Relaxed structures: LaOI on SbI3

In the stack, the two sheets are strained by up to about 3% to share a cell.

The stack (I70La34O34Sb12), relaxed in r2SCAN+rVV10:
150
Lattice="12.9869 0 0 -0.6593 22.2931 0 0 0 27.543" pbc="T T F"
I 6.497 1.183 7.003
I 2.191 1.25 7.009
I 10.742 1.284 6.992
I -0.093 4.896 7.007
I 4.131 5.001 7.005
I 8.584 4.956 7.013
I 6.273 8.607 7.013
I 1.977 8.676 7.018
I 10.516 8.71 7
I -0.329 12.321 7.012
I 3.911 12.422 7.002
I 8.358 12.391 7.012
I 6.056 16.042 7.006
I 1.758 16.096 7
I 10.289 16.137 7.001
I -0.558 19.761 6.999
I 3.691 19.847 6.987
I 8.129 19.831 7.006
Sb 4.336 0.018 8.764
Sb 2.041 3.706 8.783
Sb 10.713 3.724 8.778
Sb 4.113 7.441 8.791
Sb 8.438 7.42 8.786
Sb 1.832 11.134 8.788
Sb 10.494 11.157 8.782
Sb 3.892 14.874 8.771
Sb 8.21 14.85 8.786
Sb 1.616 18.569 8.757
Sb 10.279 18.59 8.778
Sb 8.002 22.276 8.766
I 4.202 2.449 10.536
I 10.587 6.19 10.543
I 1.795 13.603 10.538
I 3.744 17.352 10.519
I 12.417 17.387 10.52
I 1.593 20.998 10.536
I 5.842 21.124 10.528
I 8.653 2.448 10.553
I 12.884 2.529 10.562
I 2.039 6.149 10.591
I 6.282 6.241 10.551
I 3.966 9.904 10.578
I 8.405 9.863 10.564
I 12.653 9.979 10.57
I 10.338 13.612 10.555
I 6.044 13.688 10.573
I 8.198 17.299 10.57
I 10.135 21.052 10.551
I 11.364 0.829 14.339
I 12.774 4.766 14.344
I 1.206 8.689 14.343
I 6.475 11.315 14.336
I 7.891 15.245 14.349
I 7.489 2.129 14.365
I 3.644 3.465 14.372
I 8.905 6.068 14.356
I 5.054 7.389 14.358
I 10.34 10.007 14.352
I 2.625 12.614 14.375
I 11.762 13.946 14.355
I 4.034 16.546 14.385
I 0.187 17.884 14.384
I 9.298 19.181 14.351
I 5.427 20.479 14.383
I 1.579 21.827 14.385
La 4.873 0.828 16.263
La 1.015 2.142 16.259
La 10.144 3.45 16.256
La 6.284 4.762 16.261
La 2.426 6.073 16.258
La 11.556 7.382 16.256
La 7.696 8.694 16.256
La 3.839 10.003 16.257
La -0.019 11.314 16.257
La 9.107 12.627 16.256
La 5.252 13.936 16.26
La 1.394 15.248 16.263
La 10.52 16.562 16.259
La 6.664 17.87 16.263
La 2.804 19.184 16.267
La 11.93 20.499 16.262
La 8.074 21.807 16.26
O 0.307 0.172 17.448
O 9.439 1.482 17.445
O 5.58 2.794 17.45
O 1.719 4.105 17.45
O 10.85 5.415 17.444
O 6.991 6.727 17.449
O 3.132 8.038 17.448
O 12.262 9.347 17.446
O 8.403 10.661 17.445
O 4.547 11.969 17.448
O 0.685 13.282 17.448
O 9.814 14.594 17.444
O 11.224 18.531 17.447
O 7.37 19.839 17.448
O 6.805 0.171 17.464
O 2.945 1.484 17.468
O 12.072 2.794 17.462
O 8.216 4.104 17.464
O 4.356 5.417 17.467
O 0.497 6.727 17.465
O 9.626 8.038 17.464
O 5.769 9.349 17.464
O 1.909 10.658 17.464
O 11.037 11.971 17.461
O 7.181 13.281 17.463
O 3.322 14.592 17.467
O 5.96 15.905 17.45
O 12.449 15.907 17.466
O 2.099 17.217 17.452
O 8.592 17.216 17.466
O 4.734 18.528 17.47
O 0.873 19.843 17.469
O 3.51 21.153 17.451
O 10.001 21.153 17.465
La 11.368 0.827 18.654
La 7.51 2.138 18.652
La 3.65 3.45 18.654
La 12.778 4.76 18.653
La 8.921 6.071 18.652
La 5.062 7.383 18.654
La 1.204 8.693 18.653
La 10.332 10.005 18.651
La 6.473 11.315 18.653
La 2.615 12.625 18.651
La 11.743 13.938 18.652
La 7.886 15.249 18.653
La 4.028 16.56 18.654
La 0.168 17.873 18.653
La 9.296 19.185 18.654
La 5.439 20.497 18.653
La 1.58 21.81 18.653
I 4.875 0.826 20.555
I 1.015 2.138 20.554
I 10.144 3.448 20.554
I 6.286 4.759 20.555
I 2.427 6.071 20.555
I 11.556 7.382 20.554
I 7.698 8.694 20.554
I 3.839 10.006 20.554
I -0.02 11.316 20.554
I 9.109 12.628 20.554
I 5.25 13.938 20.554
I 1.392 15.25 20.553
I 10.521 16.562 20.554
I 6.662 17.873 20.554
I 2.803 19.185 20.554
I 11.93 20.497 20.554
I 8.073 21.809 20.554
